Relaxed surfaces of NaSrPd6Si (F-43m)

Miller indices refer to the conventional cell with roughly a = 8.6 Å. A slab's termination, or an adsorbate's site, needn't be the most stable one. Unless it was free, the lattice is the bulk crystal's, which may come from another functional.

A (111) slab (3 Na, 18 Pd, 3 Si and 3 Sr atoms), relaxed in r2SCAN with the first 9 atoms held:
27
Lattice="6.0729 0 0 -3.0364 5.2592 0 0 0 27.9817" pbc="T T F"
Pd 1.405 0.811 12.658
Pd 4.668 0.811 12.658
Pd 3.036 3.637 12.658
Sr 0 3.506 12.751
Si 3.036 1.753 13.991
Na 0 0 15.23
Pd -1.405 2.695 15.323
Pd 1.405 2.695 15.323
Pd 0 5.128 15.323
Sr 0 0 7.418
Pd 3.036 0.186 7.942
Pd 1.679 2.537 7.942
Pd 4.393 2.537 7.942
Si 0 3.506 9.117
Pd 0 1.576 10.337
Pd -1.672 4.471 10.337
Pd 1.672 4.471 10.337
Na 3.036 1.753 10.405
Pd 0 1.898 17.632
Pd -1.393 4.31 17.632
Pd 1.393 4.31 17.632
Sr 3.036 1.753 17.72
Si 0 0 18.947
Pd 1.612 0.931 20.248
Pd 4.461 0.931 20.248
Pd 3.036 3.398 20.248
Na 0 3.506 20.375

A (110) slab (4 Na, 24 Pd, 4 Si and 4 Sr atoms), relaxed in r2SCAN:
36
Lattice="6.0729 0 0 0 8.5883 0 0 0 27.773" pbc="T T F"
Pd 1.635 8.355 8.036
Pd 4.438 8.355 8.036
Sr 3.036 2.352 8.955
Pd 0 5.98 9.166
Pd 0 2.037 9.522
Na 3.036 6.321 9.523
Si 0 8.233 9.577
Pd 1.375 4.158 10.73
Pd 4.697 4.158 10.73
Pd 1.698 0.216 10.995
Pd 4.375 0.216 10.995
Si 3.036 4.514 12.307
Sr 0 6.51 12.274
Na 0 2.248 12.449
Pd 3.036 2.21 12.381
Pd 3.036 6.806 12.45
Pd 1.598 0.17 13.776
Pd 4.474 0.17 13.776
Pd 1.438 4.464 13.997
Pd 4.635 4.464 13.997
Pd 0 2.512 15.323
Na 3.036 6.542 15.324
Pd 0 6.504 15.392
Si 0 0.22 15.466
Sr 3.036 2.216 15.499
Pd 1.339 4.51 16.778
Pd 4.734 4.51 16.778
Pd 1.661 8.453 17.043
Pd 4.412 8.453 17.043
Si 3.036 3.939 18.196
Na 0 2.027 18.25
Pd 3.036 6.331 18.251
Pd 3.036 1.686 18.607
Sr 0 6.646 18.818
Pd 1.401 4.061 19.737
Pd 4.672 4.061 19.737

A (100) slab (3 Na, 18 Pd, 3 Si and 3 Sr atoms), relaxed in r2SCAN with the first 9 atoms held:
27
Lattice="6.0729 0 0 0 6.0729 0 0 0 26.2961" pbc="T T F"
Pd 1.405 1.405 11.994
Pd 4.668 1.405 11.994
Si 3.036 3.036 11.994
Pd 1.405 4.668 11.994
Pd 4.668 4.668 11.994
Pd 0 0 13.981
Sr 3.036 0 14.141
Na 0 3.036 14.141
Pd 3.036 3.036 14.302
Si 0 0 7.737
Pd 1.656 1.576 7.717
Pd 4.417 1.576 7.717
Pd 1.656 4.496 7.717
Pd 4.417 4.496 7.717
Pd 3.036 3.036 9.687
Sr 0 3.036 9.784
Na 3.036 0 9.85
Pd 0 0 10.045
Si 0 0 16.227
Pd 1.607 1.636 16.352
Pd 4.465 1.636 16.352
Pd 1.607 4.437 16.352
Pd 4.465 4.437 16.352
Pd 3.036 3.036 18.18
Pd 0 0 18.479
Na 3.036 0 18.489
Sr 0 3.036 18.664

A (331) slab (6 Na, 36 Pd, 6 Si and 6 Sr atoms), relaxed in r2SCAN with the first 26 atoms held:
54
Lattice="6.0729 0 0 3.0364 13.2355 0 0 0 28.4281" pbc="T T F"
Pd 4.441 10.771 11.641
Pd 7.705 10.771 11.641
Pd 3.036 4.023 11.788
Na 6.073 4.18 11.751
Sr 0 0 12.736
Pd 3.036 0.156 12.699
Pd 4.668 6.644 12.847
Pd 7.477 6.644 12.847
Si 6.073 11.146 13.229
Pd 1.632 2.412 13.611
Pd 4.441 2.412 13.611
Na 3.036 9.056 13.721
Pd 6.073 8.899 13.758
Sr 3.036 4.876 14.707
Pd 6.073 5.033 14.67
Pd 4.441 11.52 14.817
Pd 7.705 11.52 14.817
Si 6.073 2.786 15.199
Pd 4.668 7.288 15.581
Pd 7.477 7.288 15.581
Pd 6.073 0.54 15.729
Na 3.036 0.697 15.692
Pd 3.036 9.909 16.64
Sr 6.073 9.752 16.677
Pd 1.632 3.161 16.788
Pd 4.441 3.161 16.788
Pd 1.606 0.915 8.024
Pd 4.467 0.915 8.024
Sr 3.036 3.576 8.427
Pd 6.073 3.29 9
Si 6.073 0.963 9.616
Pd 3.036 11.943 9.634
Pd 1.357 5.624 9.839
Pd 4.716 5.624 9.839
Na 6.073 12.422 9.842
Sr 6.073 8.384 10.479
Pd 1.693 1.825 10.874
Pd 4.38 1.825 10.874
Pd 3.036 8.55 10.911
Si 3.036 6.289 11.248
Si 3.036 7.639 17.162
Pd 4.366 12.202 17.534
Pd 7.78 12.202 17.534
Pd 3.036 5.413 17.705
Na 6.073 5.486 17.714
Pd 3.036 1.354 18.36
Pd 4.694 7.918 18.681
Pd 7.452 7.918 18.681
Sr 6.073 1.564 18.893
Si 6.073 12.355 19.011
Na 3.036 10.061 19.719
Pd 6.073 10.158 19.72
Pd 4.411 12.471 20.506
Pd 7.735 12.471 20.506
